Relaxed structures from a DFT study of gaseous Ir(CO)(NH3); name: ammine(carbonyl)iridium

They can include metastable forms and fragments. An ion may have rearranged or come apart. Learned potentials proposed many of the starting structures.

The neutral form of Ir(CO)(NH3) (1 C, 3 H, 1 Ir, 1 N and 1 O atoms, doublet), relaxed in ωB97X-D3(BJ):
7
pbc="F F F"
Ir 0.104 -0.334 -0.611
C 0.402 -1.184 -2.19
O 0.593 -1.72 -3.189
N -0.232 0.681 1.261
H 0.207 1.597 1.261
H 0.152 0.149 2.037
H -1.225 0.81 1.431

The cation of Ir(CO)(NH3) (1 C, 3 H, 1 Ir, 1 N and 1 O atoms, charge +1, triplet), relaxed in ωB97X-D3(BJ):
7
pbc="F F F"
Ir 0.105 -0.34 -0.588
C 0.423 -1.283 -2.218
O 0.613 -1.838 -3.179
N -0.238 0.72 1.245
H 0.185 1.647 1.247
H 0.142 0.233 2.056
H -1.23 0.861 1.437

The anion of Ir(CO)(NH3) (1 C, 3 H, 1 Ir, 1 N and 1 O atoms, charge -1, singlet), relaxed in ωB97X-D3(BJ):
7
pbc="F F F"
Ir 0.113 -0.388 -0.552
C 0.413 -1.386 -1.981
O 0.616 -2.053 -2.937
N -0.247 0.826 1.182
H 0.129 1.75 0.991
H 0.227 0.39 1.966
H -1.251 0.861 1.331
